Relaxed point defects in Cd4HgTe5 (I-4)

Each is one defect in a periodic cell, named by the atoms that it adds and removes. Nearby atoms may have rearranged, and its site needn't be the most stable one. Unless it was free, the lattice is the bulk crystal's, which may come from another functional.

One Cd vacancy (Cd23Hg6Te30), relaxed in r2SCAN+rVV10:
59
Lattice="0 -10.3062 0 10.3062 -10.3062 0 0 -20.6125 19.5588" pbc="T T T"
Cd 6.179 -12.368 0.049
Cd 8.341 -16.445 0.125
Cd 4.052 -8.283 0.135
Cd 1.977 -4.16 0.136
Hg 0.166 -10.254 0.154
Te 8.262 -11.322 1.642
Te 6.188 -17.5 1.655
Te 4.123 -13.411 1.672
Te 0.111 -5.374 1.825
Te 1.973 -9.031 1.854
Cd 9.336 -13.468 3.145
Cd 3.053 -11.259 3.17
Cd 7.299 -19.523 3.331
Hg 5.058 -15.534 3.439
Te 9.501 -18.409 4.665
Te 2.836 -16.618 4.686
Te 7.238 -14.425 4.863
Te 1.033 -12.367 4.864
Te 5.158 -10.284 4.861
Hg 10.205 -20.497 6.333
Cd 4.056 -18.464 6.404
Cd 8.286 -16.579 6.402
Cd 2.095 -14.52 6.386
Cd 6.181 -22.666 6.475
Te 8.261 -21.629 8.099
Te 2.042 -19.6 8.077
Te 6.181 -17.534 8.062
Te 0.001 -15.469 8.092
Te 4.103 -13.42 8.086
Cd 9.292 -23.707 9.722
Cd 3.076 -21.647 9.716
Cd 7.2 -19.58 9.733
Cd 1.042 -17.537 9.714
Hg 5.175 -15.472 9.718
Te 9.268 -28.845 11.38
Te 7.225 -24.728 11.386
Te 1.034 -22.68 11.395
Te 5.141 -20.622 11.382
Te 3.096 -16.499 11.384
Hg 10.296 -30.908 13.034
Cd 8.248 -26.788 13.045
Cd 2.074 -24.744 13.039
Cd 6.179 -22.676 13.036
Cd 4.116 -18.56 13.038
Te 8.23 -31.941 14.692
Te 6.183 -27.833 14.682
Te 0.006 -25.76 14.691
Te 4.129 -23.714 14.694
Te 2.058 -19.585 14.695
Cd 9.281 -33.993 16.34
Cd 3.08 -21.662 16.347
Cd 7.212 -29.875 16.364
Cd 1.016 -27.831 16.358
Hg 5.148 -25.789 16.375
Te 7.237 -35.052 17.982
Te 5.128 -30.905 17.983
Te 9.276 -28.867 17.998
Te 3.077 -26.803 17.998
Te 1.029 -22.68 18.005
